Relaxed crystal structures

SrV2O4Se2 (P4mm), relaxed in r2SCAN:
{"group": "P4mm", "cell": {"a": 4.048, "c": 8.407}, "sites": [["Sr", "1a", 0, 0, 0], ["V", "2c", 0.5, 0, 0.3605], ["O", "1a", 0, 0, 0.3808], ["O", "1b", 0.5, 0.5, 0.3907], ["O", "2c", 0.5, 0, 0.1613], ["Se", "2c", 0.5, 0, 0.6997]]}

SrV2O4Se2 (C2/m), relaxed in r2SCAN:
{"group": "C2/m", "cell": {"a": 12.347, "b": 3.942, "c": 7.166, "beta": 113.1}, "sites": [["Sr", "2b", 0, 0.5, 0], ["V", "4i", 0.16, 0, 0.3894], ["O", "4i", 0.1344, 0, 0.143], ["O", "4i", 0.319, 0, 0.57], ["Se", "4i", 0.9386, 0, 0.3232]]}

SrV2O4Se2 (P21), relaxed in r2SCAN:
{"group": "P2_1", "cell": {"a": 4.491, "b": 4.567, "c": 59.811, "beta": 91.87}, "sites": [["V", "2a", 0.2551, 0.015, 0.0116], ["O", "2a", 0.5484, 0.3167, 0.012], ["O", "2a", 0.9619, 0.7132, 0.012], ["V", "2a", 0.7651, 0.515, 0.0348], ["O", "2a", 0.4712, 0.8178, 0.0364], ["O", "2a", 0.0605, 0.2121, 0.0364], ["V", "2a", 0.2757, 1.015, 0.059], ["O", "2a", 0.5714, 0.3183, 0.0603], ["O", "2a", 0.981, 0.7116, 0.0603], ["V", "2a", 0.7856, 0.515, 0.082], ["O", "2a", 0.4915, 0.8179, 0.0844], ["O", "2a", 0.0819, 0.2121, 0.0844], ["V", "2a", 0.2964, 0.015, 0.1067], ["O", "2a", 0.5928, 0.3184, 0.1077], ["O", "2a", 1.0008, 0.7115, 0.1077], ["V", "2a", 0.8062, 0.5149, 0.1292], ["O", "2a", 0.5097, 0.8196, 0.1322], ["O", "2a", 0.1052, 0.2104, 0.1322], ["V", "2a", 0.3181, 1.0149, 0.1564], ["O", "2a", 0.6135, 0.3184, 0.1559], ["O", "2a", 1.0221, 0.7116, 0.1559], ["V", "2a", 0.8263, 0.5149, 0.1754], ["O", "2a", 0.5416, 0.8062, 0.1787], ["O", "2a", 0.1137, 0.2238, 0.1787], ["Sr", "2a", 0.343, 0.015, 0.214], ["Se", "2a", 0.8449, 0.515, 0.2183], ["Sr", "2a", 0.8673, 0.5146, 0.2698], ["Se", "2a", 0.3666, 0.0148, 0.2681], ["Sr", "2a", 0.3885, 0.0188, 0.3197], ["Se", "2a", 0.8902, 0.512, 0.322], ["Sr", "2a", 0.9187, 0.4577, 0.3781], ["Se", "2a", 0.427, 0.9452, 0.3701], ["Se", "2a", 0.4172, 0.165, 0.4065], ["Se", "2a", 0.9243, 0.7501, 0.4471], ["Se", "2a", 0.2746, 1.0851, 0.4622], ["Se", "2a", 0.9391, 0.4219, 0.4772]]}

SrV2O4Se2 (P21), relaxed in r2SCAN:
{"group": "P2_1", "cell": {"a": 4.588, "b": 4.496, "c": 58.403, "beta": 92.54}, "sites": [["V", "2a", 0.2562, -0.0099, 0.0118], ["O", "2a", 0.559, 0.2817, 0.0123], ["O", "2a", 0.9546, 0.6962, 0.0122], ["V", "2a", 0.7737, 0.4847, 0.0357], ["O", "2a", 0.4678, 0.7827, 0.0372], ["O", "2a", 0.0741, 0.1948, 0.0372], ["V", "2a", 0.2881, -0.0155, 0.0601], ["O", "2a", 0.5878, 0.2836, 0.0618], ["O", "2a", 0.9808, 0.6954, 0.0618], ["V", "2a", 0.788, 0.4987, 0.084], ["O", "2a", 0.4947, 0.7842, 0.0862], ["O", "2a", 0.1017, 0.1954, 0.0864], ["V", "2a", 0.3007, 0, 0.1088], ["O", "2a", 0.6168, 0.2843, 0.1105], ["O", "2a", 1.0077, 0.6934, 0.1104], ["V", "2a", 0.8404, 0.4731, 0.1326], ["O", "2a", 0.5212, 0.785, 0.136], ["O", "2a", 0.1318, 0.193, 0.1356], ["V", "2a", 0.3633, -0.0338, 0.1594], ["O", "2a", 0.6422, 0.2825, 0.1597], ["O", "2a", 1.0368, 0.6983, 0.1597], ["V", "2a", 0.8639, 0.4787, 0.1796], ["O", "2a", 0.5615, 0.7724, 0.1835], ["O", "2a", 0.1406, 0.2101, 0.1842], ["Sr", "2a", 0.3347, -0.0168, 0.2201], ["Se", "2a", 0.8149, 0.5116, 0.2232], ["Se", "2a", 0.1601, 0.433, 0.2567], ["Se", "2a", 0.4644, 0.0949, 0.2865], ["Sr", "2a", 0.1572, 0.6127, 0.3127], ["Se", "2a", 0.6965, 0.1321, 0.3253], ["Se", "2a", 0.0506, 0.5944, 0.3678], ["Sr", "2a", 0.5861, 0.102, 0.3798], ["Se", "2a", 0.2909, 0.6067, 0.4063], ["Se", "2a", 0.5791, -0.0483, 0.4401], ["Sr", "2a", 0.2873, 0.4555, 0.4668], ["Se", "2a", -0.1779, -0.0387, 0.4786]]}

SrV2O4Se2 (P-1), relaxed in r2SCAN:
{"group": "P-1", "cell": {"a": 5.131, "b": 5.768, "c": 11.075, "alpha": 75.89, "beta": 81.61, "gamma": 87.4}, "sites": [["Sr", "2i", 0.247, 0.3774, 0.7213], ["V", "1a", 0, 0, 0], ["V", "1c", 0, 0.5, 0], ["V", "2i", 0.4977, 0.756, 0.9905], ["O", "2i", 0.1359, 0.2103, 0.0941], ["O", "2i", 0.1361, 0.7072, 0.0961], ["O", "2i", 0.3589, 0.5354, 0.9032], ["O", "2i", 0.3637, 0.0495, 0.9023], ["Se", "2i", 0.2046, 0.6681, 0.4349], ["Se", "2i", 0.4352, 0.0334, 0.3979]]}

SrV2O4Se2 (P1), relaxed in r2SCAN:
{"group": "P1", "cell": {"a": 4.76, "b": 4.76, "c": 13.665, "alpha": 85.44, "beta": 81.66, "gamma": 73.93}, "sites": [["V", "1a", 0.223, 0.241, 0.073], ["V", "1a", 0.7273, 0.7106, 0.0755], ["V", "1a", 0.7659, 0.2452, 0.9291], ["V", "1a", 0.2629, 0.7762, 0.9259], ["O", "1a", 0.9778, 0.9889, 0.0404], ["O", "1a", 0.4787, 0.4935, 0.0356], ["O", "1a", 0.0116, 0.4979, 0.9613], ["O", "1a", 0.51, -0.0066, 0.9662], ["O", "1a", 0.9108, 0.487, 0.1697], ["O", "1a", 0.427, 0.9848, 0.1607], ["O", "1a", 0.0744, -0.0013, 0.8317], ["O", "1a", 0.565, 0.5021, 0.8414], ["Sr", "1a", 0.8383, 1.0059, 0.2707], ["Sr", "1a", 0.1293, 0.4915, 0.7323], ["Se", "1a", 0.3636, 0.5505, 0.3514], ["Se", "1a", 0.5253, 0.8929, 0.5188], ["Se", "1a", 1.1335, 0.3018, 0.4849], ["Se", "1a", 0.712, 0.0545, 0.6508]]}

SrV2O4Se2 (P1), relaxed in r2SCAN:
{"group": "P1", "cell": {"a": 4.495, "b": 4.576, "c": 59.695, "alpha": 89.4, "beta": 88.44, "gamma": 89.04}, "sites": [["V", "1a", 0.25, 0, 0.0117], ["O", "1a", 0.5379, 0.296, 0.0106], ["O", "1a", 0.9501, 0.691, 0.0105], ["V", "1a", 0.7329, 0.4883, 0.0354], ["O", "1a", 0.4415, 0.7924, 0.0347], ["O", "1a", 0.0286, 0.1883, 0.0347], ["V", "1a", 0.2247, -0.0145, 0.0588], ["O", "1a", 0.5199, 0.2894, 0.059], ["O", "1a", 0.9327, 0.6849, 0.059], ["V", "1a", 0.7181, 0.4842, 0.0817], ["O", "1a", 0.4237, 0.7863, 0.0836], ["O", "1a", 0.0118, 0.1818, 0.0836], ["V", "1a", 0.2101, -0.0183, 0.1063], ["O", "1a", 0.5043, 0.2841, 0.107], ["O", "1a", 0.9141, 0.6776, 0.107], ["V", "1a", 0.7021, 0.4786, 0.1283], ["O", "1a", 0.4028, 0.7825, 0.1317], ["O", "1a", -0.0023, 0.1731, 0.1317], ["V", "1a", 0.1912, -0.0259, 0.156], ["O", "1a", 0.4875, 0.2787, 0.1555], ["O", "1a", 0.8957, 0.6704, 0.1555], ["V", "1a", 0.6844, 0.4717, 0.1748], ["O", "1a", 0.3973, 0.7634, 0.1783], ["O", "1a", -0.0301, 0.1801, 0.1783], ["V", "1a", 0.7588, 0.503, 0.9887], ["O", "1a", 0.456, 0.7976, 0.9863], ["O", "1a", 0.0453, 0.1919, 0.9863], ["V", "1a", 0.2457, -0.0156, 0.9639], ["O", "1a", 0.554, 0.3016, 0.9624], ["O", "1a", 0.963, 0.6938, 0.9626], ["V", "1a", 0.7528, 0.4879, 0.9413], ["O", "1a", 0.4739, 0.8087, 0.9385], ["O", "1a", 0.0669, 0.199, 0.9386], ["V", "1a", 0.3001, 0.0294, 0.9155], ["O", "1a", 0.5786, 0.3157, 0.9146], ["O", "1a", 0.9844, 0.7022, 0.9146], ["V", "1a", 0.8143, 0.5353, 0.8929], ["O", "1a", 0.4891, 0.8126, 0.8909], ["O", "1a", 0.0792, 0.201, 0.891], ["V", "1a", 0.3347, 0.0522, 0.8682], ["O", "1a", 0.5875, 0.3171, 0.8683], ["O", "1a", 0.9891, 0.6925, 0.8671], ["V", "1a", 0.8483, 0.5551, 0.8412], ["O", "1a", 0.5148, 0.8261, 0.844], ["O", "1a", 0.0976, 0.2096, 0.844], ["V", "1a", 0.3565, 0.0646, 0.8208], ["O", "1a", 0.6065, 0.3326, 0.8215], ["O", "1a", 1.0428, 0.7213, 0.8218], ["Sr", "1a", 0.1702, -0.0334, 0.2139], ["Se", "1a", 0.6687, 0.4659, 0.2177], ["Sr", "1a", 0.6502, 0.4593, 0.2693], ["Se", "1a", 0.1507, -0.0406, 0.268], ["Sr", "1a", 0.1318, -0.0475, 0.3208], ["Se", "1a", 0.6317, 0.4525, 0.3208], ["Sr", "1a", 0.6129, 0.4457, 0.3732], ["Se", "1a", 0.1131, -0.0543, 0.3728], ["Sr", "1a", 0.0942, -0.0611, 0.4254], ["Se", "1a", 0.5943, 0.4389, 0.4251], ["Sr", "1a", 0.5754, 0.432, 0.4777], ["Se", "1a", 0.0756, -0.0679, 0.4773], ["Sr", "1a", 0.0571, -0.0752, 0.5298], ["Se", "1a", 0.5567, 0.4252, 0.5297], ["Sr", "1a", 0.5353, 0.4148, 0.582], ["Se", "1a", 0.0373, -0.0745, 0.5813], ["Se", "1a", 1.1566, 0.6088, 0.6288], ["Se", "1a", 0.4981, 0.944, 0.6431], ["Se", "1a", 1.1635, 0.2749, 0.6601], ["Se", "1a", 0.6554, 0.6467, 0.7001], ["Se", "1a", 0.9826, 0.9761, 0.7161], ["Se", "1a", 0.6344, 0.3173, 0.7304], ["Se", "1a", 0.5393, 0.8656, 0.7827], ["Se", "1a", 0.1184, 0.158, 0.7828]]}

SrV2O4Se2 (P1), relaxed in r2SCAN:
{"group": "P1", "cell": {"a": 3.913, "b": 5.67, "c": 14.163, "alpha": 80.99, "beta": 96.61, "gamma": 89.2}, "sites": [["V", "1a", 0.537, 0, 0.072], ["V", "1a", 0.5473, 0.5141, 0.0941], ["V", "1a", 0.9909, 0.308, 0.9598], ["V", "1a", 0.9799, 0.7974, 0.9381], ["O", "1a", 0.0309, 1.005, 0.0565], ["O", "1a", 0.0313, 0.5289, 0.0568], ["O", "1a", 0.496, 0.3029, 0.9734], ["O", "1a", 0.4957, 0.7794, 0.9748], ["O", "1a", 0.5756, 0.2214, 0.1646], ["O", "1a", 0.5847, 0.7439, 0.1759], ["O", "1a", 0.951, 0.0886, 0.8648], ["O", "1a", 0.9421, 0.566, 0.8557], ["Sr", "1a", 0.1115, 0.9527, 0.2568], ["Sr", "1a", 0.4173, 0.3881, 0.7752], ["Se", "1a", 0.148, 0.3963, 0.3575], ["Se", "1a", 0.5941, 0.1144, 0.4385], ["Se", "1a", 0.2625, 0.8038, 0.5311], ["Se", "1a", 0.207, 0.9249, 0.6781]]}

SrV2O4Se2 (P1), relaxed in r2SCAN+U:
{"group": "P1", "cell": {"a": 4.78, "b": 4.866, "c": 13.327, "alpha": 85.87, "beta": 83.37, "gamma": 74.48}, "sites": [["V", "1a", 0.223, 0.241, 0.073], ["V", "1a", 0.7117, 0.7266, 0.0796], ["V", "1a", 0.7297, 0.2653, 0.9346], ["V", "1a", 0.2369, 0.7799, 0.9274], ["O", "1a", 0.9639, 0.9968, 0.0455], ["O", "1a", 0.4541, 0.514, 0.0421], ["O", "1a", -0.0128, 0.5097, 0.9625], ["O", "1a", 0.4976, 0.9908, 0.9657], ["O", "1a", 0.9, 0.4987, 0.1685], ["O", "1a", 0.4336, 0.9869, 0.1675], ["O", "1a", 0.0539, 1.0111, 0.838], ["O", "1a", 0.5122, 0.5147, 0.8417], ["Sr", "1a", 0.8517, 0.0302, 0.2722], ["Sr", "1a", 0.1271, 0.4602, 0.7305], ["Se", "1a", 0.3496, 0.5385, 0.3511], ["Se", "1a", 0.5181, 0.8773, 0.5147], ["Se", "1a", 0.1273, 0.2785, 0.48], ["Se", "1a", 0.7097, 0.032, 0.6533]]}

SrV2O4Se2 (P-1), relaxed in r2SCAN:
{"group": "P-1", "cell": {"a": 5.436, "b": 7.003, "c": 18.153, "alpha": 86.5, "beta": 84.29, "gamma": 70.26}, "sites": [["Sr", "2i", 0.1481, 0.1224, 0.2261], ["Sr", "2i", 0.1679, 0.3144, 0.6882], ["V", "2i", 0.1596, 0.8492, 0.4406], ["V", "2i", 0.2256, 0.0997, 0.9475], ["V", "2i", 0.2554, 0.3184, 0.4934], ["V", "2i", 0.4731, 0.7312, 0.6844], ["O", "2i", 0.095, 0.5911, 0.4526], ["O", "2i", 0.1043, 0.9114, 0.3534], ["O", "2i", 0.1562, 0.086, 0.492], ["O", "2i", 0.2349, 0.6313, 0.7117], ["O", "2i", 0.2428, 0.4118, 0.2835], ["O", "2i", 0.4034, 0.9589, 0.725], ["O", "2i", 0.4612, 0.288, 0.5623], ["O", "2i", 0.511, 0.756, 0.5881], ["Se", "2i", 0.0838, 0.734, 0.144], ["Se", "2i", 0.1106, 0.779, 0.9464], ["Se", "2i", 0.3948, 0.2219, 0.0534], ["Se", "2i", 0.4383, 0.2787, 0.8573]]}

SrV2O4Se2 (P-1), relaxed in r2SCAN+U:
{"group": "P-1", "cell": {"a": 5.4, "b": 7.004, "c": 18.332, "alpha": 86.08, "beta": 84.28, "gamma": 70.57}, "sites": [["Sr", "2i", 0.1587, 0.1285, 0.2257], ["Sr", "2i", 0.1612, 0.317, 0.6854], ["V", "2i", 0.1584, 0.8506, 0.4408], ["V", "2i", 0.2263, 0.101, 0.9462], ["V", "2i", 0.2565, 0.3205, 0.493], ["V", "2i", 0.4633, 0.7341, 0.6821], ["O", "2i", 0.0926, 0.5903, 0.4509], ["O", "2i", 0.1025, 0.9148, 0.3547], ["O", "2i", 0.1538, 0.0901, 0.4907], ["O", "2i", 0.2216, 0.6359, 0.7103], ["O", "2i", 0.2542, 0.4132, 0.2856], ["O", "2i", 0.4034, 0.9608, 0.7219], ["O", "2i", 0.4606, 0.2894, 0.562], ["O", "2i", 0.5004, 0.7553, 0.5866], ["Se", "2i", 0.0843, 0.7561, 0.1514], ["Se", "2i", 0.1125, 0.7728, 0.9499], ["Se", "2i", 0.3937, 0.221, 0.0548], ["Se", "2i", 0.4454, 0.3006, 0.8583]]}
